Relaxed surfaces of GeSi3O8 (P3221)

Miller indices refer to the conventional cell with roughly a = 10.1 Å, c = 5.6 Å. A slab's termination, or an adsorbate's site, needn't be the most stable one. Unless it was free, the lattice is the bulk crystal's, which may come from another functional.

A (10-10) slab (6 Ge, 48 O and 18 Si atoms), relaxed in r2SCAN with the first 38 atoms held:
72
Lattice="5.4652 0 0 0 9.8784 0 0 0 31.0543" pbc="T T F"
Ge 1.822 2.331 11.25
Si 1.822 7.207 11.25
O 0.591 8.135 11.749
O 0.519 3.33 11.813
O 2.413 1.304 12.51
O 2.384 6.29 12.454
O 4.874 0.439 13.009
O 4.761 5.294 13.043
Si 5.387 3.819 13.235
Ge 0 8.713 13.268
Si 3.643 1.336 13.563
Si 3.565 6.25 13.564
O 4.206 2.837 13.755
O 4.162 7.725 13.852
O 1.117 3.845 14.324
O 1.303 8.701 14.416
O 2.939 5.679 14.937
O 3.081 0.751 14.959
Si 1.743 4.749 15.505
Si 1.9 9.689 15.549
O 0.705 0.74 16.117
O 0.562 5.69 16.095
O 2.341 3.762 16.639
O 2.526 8.785 16.731
O 4.946 2.786 17.202
O 4.903 7.776 17.299
Si 0.079 1.31 17.49
Si 0 6.275 17.491
Ge 3.643 3.774 17.786
Si 3.722 8.758 17.819
O 4.348 0.354 18.011
O 4.234 5.379 18.045
O 1.231 6.243 18.544
O 1.259 1.351 18.6
O 3.125 8.27 19.241
O 3.053 3.196 19.306
Si 1.822 2.268 19.805
Ge 1.822 7.27 19.805
O 0.919 6.819 7.558
O 0.138 0.047 7.809
Si 0.705 8.37 8.191
O 4.406 2.526 8.304
O 2.32 4.533 8.336
O 2.236 8.763 8.528
Si 1.022 5.552 8.645
Si 5.225 1.244 8.92
O 5.004 4.867 8.925
Si 3.687 3.84 9.031
O 4.947 7.926 9.166
Ge 3.579 8.883 9.612
O 1.09 1.569 9.819
O 4.101 0.611 9.924
O 1.477 6.267 10.027
O 3.131 3.344 10.519
O 3.05 8.235 11.09
O 0.593 3.296 19.964
O 0.513 8.283 20.536
O 2.166 1.328 21.027
O 5.008 5.55 21.13
O 2.554 6.508 21.236
Ge 0.065 3.943 21.442
O 4.162 2.987 21.888
Si 5.421 8.779 22.023
Si 3.883 6.183 22.134
O 4.104 9.807 22.129
Si 2.622 0.613 22.41
O 1.407 3.823 22.527
O 4.702 7.465 22.75
O 1.324 9.472 22.718
Si 2.938 3.431 22.863
O 3.506 4.987 23.245
O 2.724 1.88 23.496

A (10-10) slab (6 Ge, 48 O and 18 Si atoms), relaxed in r2SCAN with the first 35 atoms held:
72
Lattice="5.4652 0 0 0 9.8784 0 0 0 30.369" pbc="T T F"
O 3.081 0.751 11.223
O 2.939 5.679 11.201
Si 1.743 4.749 11.769
Si 1.9 9.689 11.813
O 0.705 0.74 12.381
O 0.562 5.69 12.359
O 2.341 3.762 12.902
O 2.526 8.785 12.994
O 4.946 2.786 13.466
O 4.903 7.776 13.563
Si 0.079 1.31 13.754
Si 0 6.275 13.755
Ge 3.643 3.774 14.05
Si 3.722 8.758 14.083
O 4.348 0.354 14.275
O 4.234 5.379 14.309
O 1.231 6.243 14.808
O 1.259 1.351 14.864
O 3.125 8.27 15.505
O 3.053 3.196 15.569
Si 1.822 2.268 16.068
Ge 1.822 7.27 16.068
O 0.591 3.196 16.567
O 0.519 8.27 16.632
O 2.384 1.351 17.273
O 2.413 6.243 17.328
O 4.874 5.379 17.827
O 4.761 0.354 17.861
Ge 0 3.774 18.087
Si 5.387 8.758 18.054
Si 3.565 1.31 18.383
Si 3.643 6.275 18.382
O 4.206 7.776 18.573
O 4.162 2.786 18.671
O 1.117 8.785 19.142
O 0.7 0.864 6.512
Ge 0.934 1.805 7.807
O 0.153 3.324 8.15
O 0.365 8.322 8.12
O 2.89 9.064 8.205
O 2.27 1.817 8.935
Ge 4.465 8.982 8.93
O 2.263 6.684 8.976
Si 1.726 8.216 8.975
O 4.785 0.807 9.286
O 4.681 5.441 9.289
Si 5.256 3.964 9.581
Si 3.493 1.645 9.942
Si 3.554 6.393 9.926
O 4.107 3.078 10.329
O 4.201 7.852 10.275
O 1.431 8.797 10.506
O 1.084 3.939 10.55
O 1.242 3.786 19.395
O 2.814 0.853 19.747
O 3.134 5.65 19.771
Si 1.735 9.656 20.327
Si 2.037 4.725 20.488
O 0.441 0.44 21.074
O 2.531 8.532 21.135
O 0.903 5.621 21.211
O 3.037 3.837 21.589
Si 4.367 3.548 22.452
Si 0.254 6.307 22.599
O 4.357 7.144 22.588
Si 5.455 0.388 22.662
O 4.957 2.115 22.732
Ge 2.774 8.37 22.834
O 5.141 4.743 23.151
O 4.029 9.652 23.164
O 1.588 6.996 23.294
O 1.316 9.685 23.382

A (02-21) slab (12 Ge, 96 O and 36 Si atoms), relaxed in r2SCAN with the first 64 atoms held:
144
Lattice="9.8784 0 0 4.9392 13.8802 0 0 0 26.7691" pbc="T T F"
Si 8.568 6.654 11.229
Ge 6.105 13.69 11.234
Si 3.603 6.716 11.277
O 11.487 9.638 11.341
O 6.682 9.734 11.335
Si 10.999 13.731 11.308
O 9.127 2.729 11.371
O 4.2 2.828 11.476
O 7.041 1.101 11.627
O 2.153 1.195 11.577
Si 10.068 4.023 11.634
O 9.524 7.916 11.555
O 4.5 8.027 11.599
Si 7.611 11.011 11.7
Ge 12.487 11.011 11.7
O 9.439 0.115 11.802
O 4.585 0.225 11.845
Si 5.129 4.119 11.766
O 7.092 6.946 11.824
O 11.981 7.041 11.774
O 9.139 5.314 11.925
O 4.188 5.413 12.029
Si 8.543 1.426 12.124
Si 10.999 8.291 12.093
O 6.682 12.288 12.066
O 11.487 12.384 12.06
Si 3.629 1.488 12.172
Ge 6.105 8.332 12.167
O 11.056 3.795 12.895
O 8.527 10.712 12.995
O 6.033 3.884 13.082
O 13.514 10.7 13.057
O 8.575 1.746 13.712
O 10.972 8.562 13.687
O 3.588 1.734 13.774
O 6.117 8.651 13.874
Ge 11.044 4.113 14.602
Si 8.568 10.957 14.597
Si 13.482 11.02 14.645
O 6.548 0.061 14.709
O 1.743 0.158 14.703
Si 6.06 4.155 14.677
O 9.127 7.033 14.74
O 4.2 7.131 14.845
O 2.153 5.499 14.945
O 9.524 12.22 14.924
O 7.041 5.405 14.995
Si 10.068 8.326 15.003
O 4.5 12.331 14.967
Si 2.672 1.435 15.069
Ge 7.548 1.435 15.069
Si 5.129 8.423 15.135
O 11.981 11.344 15.143
O 9.439 4.419 15.17
O 4.585 4.529 15.214
O 7.092 11.25 15.192
O 9.139 9.618 15.293
O 1.743 2.711 15.434
O 6.548 2.808 15.428
O 4.188 9.717 15.398
Si 8.543 5.73 15.492
Si 3.629 5.792 15.54
Ge 6.105 12.636 15.535
Si 10.999 12.595 15.461
O 3.816 7.217 6.979
O 6.174 0.225 7.142
O 9.563 1.073 7.311
O 7.292 8.019 7.377
O 11.609 5.255 7.944
O 6.575 5.533 8.024
O 7.186 2.77 8.074
O 4.637 9.864 8.135
O 9.269 12.284 8.079
O 13.878 12.45 8.11
Si 8.678 2.163 8.22
Ge 2.86 6.631 8.175
Ge 6.224 9.182 8.248
O 9.577 3.514 8.338
O 4.59 3.566 8.294
O 7.156 10.657 8.35
Si 10.239 13.615 8.29
O 12.042 10.534 8.402
Si 3.651 2.341 8.559
O 2.13 2.689 8.576
Si 7.159 6.917 8.612
Si 14.491 13.866 8.569
Si 11.079 9.34 8.748
O 9.561 9.72 8.749
Si 13.58 11.013 8.75
O 4.079 0.875 8.773
Ge 6.231 4.025 8.764
Si 11.039 4.027 8.773
O 11.459 7.848 8.816
Si 8.619 11.076 8.869
O 8.62 1.039 9.434
O 6.141 7.894 9.477
O 5.949 13.538 9.477
O 8.415 6.536 9.598
O 3.609 6.266 9.737
O 10.958 13.361 9.753
O 11.012 4.307 10.362
O 13.606 11.155 10.371
O 6.154 4.236 10.499
O 8.561 11.38 10.459
O 3.622 1.066 16.31
O 11.093 8.209 16.271
O 8.667 1.29 16.398
O 6.072 8.139 16.407
O 8.548 6.18 17.032
O 10.958 12.965 17.016
O 3.476 5.91 17.171
O 11.08 4.551 17.292
O 13.56 11.406 17.335
O 5.949 12.787 17.292
Si 3.68 1.369 17.9
Si 8.641 1.432 18.019
O 4.622 2.725 18.021
Si 6.14 3.105 18.021
O 6.52 4.598 17.954
Si 6.1 8.418 17.996
Ge 11.17 8.421 18.005
O 9.018 11.57 17.996
Si 2.22 5.529 18.157
O 7.069 9.757 18.193
Si 8.59 10.105 18.21
Si 4.613 12.46 18.2
O 2.216 1.788 18.42
O 7.103 1.912 18.367
O 4.638 8.931 18.431
Ge 1.285 3.264 18.522
O 9.529 8.88 18.475
Si 3.739 10.283 18.549
Si 10.239 12.711 18.479
O 9.576 2.582 18.634
Ge 7.799 5.815 18.594
O 4.33 0.162 18.69
O 11.515 6.913 18.745
O 12.125 9.675 18.695
O 13.878 13.876 18.659
O 6.67 7.19 18.825
O 2.353 4.427 19.392
O 4.624 11.372 19.458
O 11.113 12.221 19.627
O 8.755 5.229 19.79

A (01-11) slab (9 Ge, 72 O and 27 Si atoms), relaxed in r2SCAN with the first 38 atoms held:
108
Lattice="9.8784 0 0 4.9392 10.1516 0 0 0 27.5605" pbc="T T F"
Si 10.068 4.562 11.399
Si 5.129 4.609 11.556
Si 8.568 7.178 11.89
Si 3.603 7.221 11.955
O 9.139 5.684 12.101
O 4.188 5.742 12.233
O 11.056 3.928 12.513
O 7.092 7.257 12.548
O 11.981 7.362 12.532
O 8.575 1.725 12.604
O 9.524 8.261 12.617
O 3.588 1.693 12.658
O 6.033 3.951 12.719
O 4.5 8.351 12.694
O 6.682 10.049 13.012
O 11.487 9.956 12.986
Si 10.999 8.436 13.248
Ge 6.105 8.451 13.332
Si 2.672 0.981 13.78
Ge 7.548 0.981 13.78
Ge 11.044 3.662 14.229
Si 6.06 3.677 14.313
O 1.743 2.064 14.549
O 6.548 2.157 14.575
O 10.972 8.163 14.841
O 3.588 0.269 14.902
O 9.439 3.762 14.866
O 4.585 3.852 14.944
O 8.575 0.237 14.957
O 7.041 4.751 15.028
O 12.032 4.856 15.012
O 6.117 8.185 15.047
O 9.127 6.371 15.328
O 4.2 6.429 15.459
Si 8.543 4.892 15.605
Si 3.629 4.935 15.671
Si 10.068 7.504 16.005
Si 5.129 7.551 16.161
O 5.689 0.464 8.125
O 2.41 1.019 8.116
O 4.379 2.348 8.128
O 9.966 4.725 8.149
O 5.039 4.932 8.234
O 11.719 6.805 8.276
O 7.096 6.889 8.296
O 8.723 9.122 8.281
O 9.761 2.024 8.414
O 12.997 9.522 8.44
Si 4.04 0.656 8.493
O 7.603 3.911 8.457
O 2.594 4.268 8.51
Si 9.134 3.445 8.678
Si 4.072 3.743 8.699
Si 11.32 5.334 8.78
Ge 6.616 5.329 8.85
Si 7.663 8.247 9.103
Si 6.806 0.198 9.206
Ge 12.461 8.051 9.25
Ge 1.168 0.836 9.347
O 6.446 9.186 9.62
O 7.299 1.48 10.146
O 4.186 0.805 10.199
O 11.355 9.063 10.196
O 3.693 7.283 10.336
O 8.457 7.495 10.331
O 11.021 5.334 10.372
O 1.939 2.075 10.527
O 9.74 0.615 10.575
O 9.177 3.374 10.55
O 4.224 3.489 10.616
O 6.244 5.231 10.565
Si 8.671 1.689 10.987
Si 3.431 1.915 11.05
Si 3.431 0.047 16.51
Si 8.671 0.272 16.574
O 9.163 8.624 16.945
O 9.74 1.347 16.985
O 11.183 6.882 16.995
O 14.117 8.74 17.01
O 6.878 10.038 17.034
O 3.518 4.619 17.23
O 8.632 4.83 17.225
O 6.082 6.779 17.188
O 7.299 0.481 17.414
O 4.186 1.157 17.362
O 6.416 3.05 17.364
O 1.507 2.927 17.94
Ge 1.168 1.125 18.214
Ge 7.522 4.062 18.311
Si 6.806 1.763 18.354
Si 2.724 3.866 18.458
Ge 11.555 6.784 18.71
Si 6.381 6.779 18.781
Si 9.011 8.37 18.861
Si 14.074 8.668 18.882
Si 4.04 1.305 19.068
O 8.058 2.591 19.12
O 7.533 7.845 19.05
O 12.542 8.202 19.103
O 14.7 10.089 19.146
O 3.784 2.991 19.279
O 12.035 5.224 19.265
O 6.78 5.308 19.284
O 9.978 7.181 19.326
O 2.41 0.942 19.444
O 5.689 1.498 19.436
O 5.027 7.388 19.412
O 9.319 9.766 19.433
